Relaxed structures: In0.125Al0.4375Ga0.4375As/InP on InP(001)

Each layer is strained to the substrate's lattice, and an alloy is one quasirandom cell.

A superlattice of the two layers (Al12As24Ga9In27P24), relaxed in r2SCAN:
96
Lattice="8.3226 0 0 0 8.3226 0 0 0 34.2803" pbc="T T T"
Al 4.165 4.165 0.724
Al 8.32 4.166 0.71
Ga 4.164 8.318 0.735
In 8.319 8.32 0.715
As 2.08 4.167 2.077
As 6.245 4.164 2.097
As 2.17 8.314 2.168
As 6.15 8.32 2.188
Al 2.096 2.097 3.455
Al 6.228 2.098 3.486
Ga 2.098 6.223 3.494
Al 6.229 6.224 3.494
As 0.021 2.081 4.807
As 4.142 2.093 4.827
As 0.002 6.241 4.85
As 4.162 6.23 4.871
Ga 0.019 0.017 6.203
Ga 4.143 0.019 6.207
Al 0.018 4.143 6.2
Ga 4.142 4.144 6.206
As 6.243 0.093 7.536
As 6.234 4.065 7.507
As 2.081 0.001 7.613
As 2.092 4.161 7.588
Ga 2.096 2.094 8.974
Al 6.224 2.095 8.968
Ga 2.099 6.229 8.98
In 6.223 6.229 8.977
As 8.319 2.178 10.299
As 4.159 2.081 10.38
As 0.098 6.149 10.39
As 4.065 6.243 10.469
In 0.014 0.024 11.795
Ga 4.135 0.019 11.798
Al 0.021 4.142 11.787
Al 4.14 4.144 11.791
As 6.24 4.157 13.138
As 6.141 0.002 13.235
As 2.082 4.134 13.18
As 2.172 0.022 13.274
Al 6.223 6.22 14.539
Al 2.099 2.1 14.6
Al 6.221 2.1 14.552
Ga 2.1 6.221 14.557
As 4.172 2.103 15.928
As 8.31 2.081 15.882
As 4.169 6.219 15.915
As 8.316 6.241 15.871
In 4.165 4.165 17.524
In 8.319 4.164 17.476
In 4.165 8.319 17.483
In 8.319 8.319 17.472
P 2.077 8.321 18.949
P 2.068 4.162 18.965
P 6.254 4.164 18.973
P 6.245 8.319 18.958
In 2.077 2.077 20.433
In 6.246 2.077 20.437
In 2.077 6.245 20.434
In 6.246 6.245 20.442
P 0.001 2.079 21.911
P 4.16 2.08 21.905
P 0.002 6.244 21.913
P 4.16 6.242 21.907
In 0.001 0 23.384
In 4.161 0 23.381
In 0.001 4.161 23.384
In 4.161 4.161 23.382
P 2.08 0 24.854
P 6.243 0 24.852
P 2.081 4.161 24.859
P 6.243 4.162 24.857
In 2.078 2.077 26.329
In 6.245 2.077 26.328
In 2.078 6.245 26.329
In 6.245 6.246 26.329
P 0 2.076 27.809
P 4.162 2.07 27.794
P 0 6.246 27.811
P 4.162 6.253 27.795
In 4.161 4.161 29.243
In 0.001 0.001 29.295
In 4.161 0.001 29.286
In 0.001 4.161 29.279
P 2.101 4.161 30.728
P 6.221 4.16 30.726
P 2.084 0 30.772
P 6.239 0.001 30.771
In 2.105 2.1 32.224
In 6.218 2.1 32.222
In 2.105 6.223 32.224
In 6.218 6.223 32.218
P 8.322 2.188 33.664
P 8.32 6.137 33.657
P 4.165 6.239 33.749
P 4.162 2.082 33.757
